Relaxed structures from a DFT study of these cases:
- bis(ethylcyclopentadienyl)ruthenium adsorbed on a full inhibitor layer of butylphosphonic acid (bound by BuPO3H2 + OH* → PC4H10O3* + H2O; 4.7 per nm²) on amorphous Ta2O5 with 4.7 OH per nm²
- the reaction [C4H9O3P]H* + Ru(EtCp)2 → [C4H9O3P]Ru(EtCp)* + EtCpH (Ru(EtCp)2 = bis(ethylcyclopentadienyl)ruthenium) at a full inhibitor layer of butylphosphonic acid (bound by BuPO3H2 + OH* → PC4H10O3* + H2O; 4.7 per nm²) on amorphous Ta2O5 with 4.7 OH per nm²
- bis(ethylcyclopentadienyl)ruthenium adsorbed on a full inhibitor layer of butylphosphonic acid (bound by BuPO3H2 + OH* → PC4H10O3* + H2O; 4.7 per nm²), less one molecule per cell, on amorphous Ta2O5 with 4.7 OH per nm²
- the reaction [C4H9O3P]H* + Ru(EtCp)2 → [C4H9O3P]Ru(EtCp)* + EtCpH (Ru(EtCp)2 = bis(ethylcyclopentadienyl)ruthenium) at a full inhibitor layer of butylphosphonic acid (bound by BuPO3H2 + OH* → PC4H10O3* + H2O; 4.7 per nm²), less one molecule per cell, on amorphous Ta2O5 with 4.7 OH per nm²
- the reaction O-H* + Ru(EtCp)2 → O-Ru(EtCp)* + EtCpH (Ru(EtCp)2 = bis(ethylcyclopentadienyl)ruthenium) at a full inhibitor layer of butylphosphonic acid (bound by BuPO3H2 + OH* → PC4H10O3* + H2O; 4.7 per nm²), less one molecule per cell, on amorphous Ta2O5 with 4.7 OH per nm²

They can include metastable forms and reference structures, such as a clean host or a free molecule. Learned potentials proposed many of the starting structures, and made any amorphous part.

A slab (C27H65O76P5RuTa24), relaxed in r2SCAN+rVV10 with the first 49 atoms held:
198
Lattice="11.1278 0 0 -0.443 11.4116 0 0 0 35" pbc="T T F"
H 3.724 9.519 6
H 2.882 7.387 6.176
O 2.842 9.295 6.318
O 2.924 6.495 6.567
H 0.595 9.244 6.573
H 1.854 0.684 7.546
O 0.745 9.534 7.479
H 6.773 5.905 7.679
O 9.882 7.999 7.74
O 7.698 6.181 7.752
O 4.599 10.291 7.785
O 2.536 0.328 8.125
O 4.84 5.154 8.054
Ta 2.679 9.712 8.248
Ta 3.183 6.081 8.387
O 7.596 0.341 8.471
O 9.711 10.951 8.577
H 5.228 4.593 8.747
O 1.61 5.16 8.701
O 10.525 2.332 8.774
O 10.202 5.142 8.752
Ta 9.133 6.652 8.841
O 3.209 7.957 8.753
Ta 5.841 0.005 9.033
O 1.934 2.64 8.963
Ta 10.502 9.309 9.037
O 4.866 1.625 9.154
Ta 9.224 1.087 9.33
Ta 0.371 3.85 9.551
O 7.918 2.576 9.663
O 1.227 9.525 9.707
Ta 3.028 1.444 9.814
O 8.508 8.423 9.819
O 3.427 10.754 9.916
O -0.254 7.551 10.129
O 3.652 5.793 10.381
O 8.093 5.995 10.474
O 5.946 4.169 10.618
O 5.814 10.594 10.649
Ta 7.89 4.029 10.814
O 9.86 3.814 10.904
O 9.649 0.663 11.041
O 5.704 8.032 10.97
O 10.435 9.963 11.014
O 1.763 1.004 11.234
O 3.557 2.826 11.165
O 1.224 3.877 11.188
Ta 7.494 7.897 11.373
O 2.809 8.551 11.393
Ta 0.799 8.446 11.534
Ta 4.311 4.62 11.579
Ta 4.34 9.541 11.591
Ta -0.25 11.361 12.293
O 1.333 6.803 12.436
O 10.087 7.983 12.544
O 7.547 9.463 12.498
O 11.042 1.988 12.575
O 8.061 3.712 12.619
O 3.696 11.019 12.616
Ta 2.002 2.609 12.7
O 0.954 9.902 12.769
O 5.419 5.452 12.899
Ta 10.098 3.573 12.976
O 2.9 4.635 12.988
O 7.766 6.82 12.965
O 10.485 5.4 13.289
O 4.858 8.779 13.3
O 1.64 0.801 13.718
O 3.571 2.225 13.672
O 9.713 10.962 13.708
O 0.881 3.721 13.898
Ta 1.468 5.721 13.957
Ta 9.715 7.118 14.128
Ta 8.048 10.099 14.172
Ta 3.491 0.322 14.263
Ta 6.628 5.84 14.299
H 8.63 1.44 14.415
O 8.038 0.662 14.49
O 9.309 3.036 14.635
O 2.97 6.924 14.608
O 5.282 0.761 14.847
O 0.266 7.138 14.854
Ta 4.135 8.281 14.973
O 8.85 8.629 15.009
O 3.139 9.877 15.003
O 8.49 5.752 15.064
O 6.613 4.284 15.287
O 5.811 7.153 15.296
O 6.554 10.09 15.362
O 1.473 5.172 15.994
Ta 6.676 0.544 16.06
Ta 8.38 3.848 16.148
H 10.999 0.526 16.19
O 3.048 0.778 16.251
O 7.144 2.303 16.371
O 10.176 4.782 16.574
H 9.747 9.727 16.811
O 4.313 8.353 17.014
P 0.398 5.242 17.076
H 0.321 9.808 17.173
C 10.898 0.303 17.259
H 6.467 7.373 17.335
O 8.245 0.17 17.37
O 9.375 2.517 17.371
O 5.262 0.188 17.452
C 10.474 10.199 17.472
P 3.787 0.654 17.573
O 0.16 6.69 17.64
H 0.912 7.334 17.676
H 0.617 0.79 17.75
H 4.503 2.842 17.751
O 7.736 4.807 17.764
P 9.401 1.07 17.886
H 0.834 3.185 18.062
O 2.023 8.591 18.085
H 2.832 2.683 18.231
O 6.896 7.154 18.186
P 3.397 7.968 18.192
H 2.334 10.144 18.21
H 4.1 5.888 18.346
O 3.224 6.421 18.264
C 3.819 2.243 18.364
C 0.839 4.202 18.464
O 2.594 11.081 18.521
O 5.353 5.139 18.582
P 6.763 5.629 18.616
H 1.855 4.451 18.774
H 10.252 8.619 18.912
C 10.175 9.708 18.892
H 9.027 9.826 18.997
H 9.968 4.498 19.214
O 9.45 1.096 19.407
C -0.163 4.322 19.626
H 0.666 10.983 19.559
H 5.235 8.206 19.679
C 4.187 8.514 19.705
H 4.166 9.605 19.679
C 4.241 2.288 19.834
H 5.132 1.667 19.994
H 4.551 3.318 20.038
C -0.067 10.305 19.991
H 10.899 3.353 20.132
H 0.368 6.352 20.131
H 5.979 10.778 20.2
C 7.468 5.584 20.269
H 8.284 6.314 20.305
H 7.938 4.598 20.35
H 2.23 2.452 20.57
C 0.188 5.404 20.648
H 0.448 9.529 20.552
Ru 8.784 10.78 20.572
H 2.891 0.836 20.69
C 3.141 1.892 20.813
H 2.382 8.09 20.811
H 7.225 8.435 20.763
H 10.623 10.988 20.808
H 2.288 4.892 20.915
C 3.464 7.963 20.937
H 3.634 6.885 20.986
C 6.731 10.621 20.958
H 5.694 5.017 21.339
H 10.447 5.562 21.297
H 5.97 6.741 21.329
C 7.392 9.374 21.27
C 6.479 5.776 21.414
C 1.387 5.045 21.516
H 3.885 10.688 21.593
C 7.744 0.21 21.812
H 7.521 1.266 21.765
H 1.201 4.123 22.075
H 1.61 5.835 22.238
C 3.89 8.615 22.25
H 10.411 1.802 22.29
C 3.542 2.17 22.255
C 8.344 9.609 22.304
H 2.363 10.156 22.301
H 3.723 3.238 22.409
H 4.98 8.558 22.353
C 3.451 10.066 22.378
H 4.461 1.637 22.515
C 8.31 11.019 22.628
H 7.69 4.726 22.841
C 7.158 5.682 22.775
H 7.927 6.461 22.848
H 8.997 8.875 22.753
H 2.767 1.858 22.959
H 3.472 8.034 23.079
C 9.951 1.742 23.279
H 9.054 2.364 23.263
H 3.756 10.493 23.335
C 9.62 0.296 23.634
H 10.099 11.13 23.748
H 5.409 5.038 23.879
C 6.177 5.814 23.93
H 5.67 6.781 23.903
H 10.638 2.172 24.009
H 9.118 0.261 24.609
H 6.678 5.726 24.896
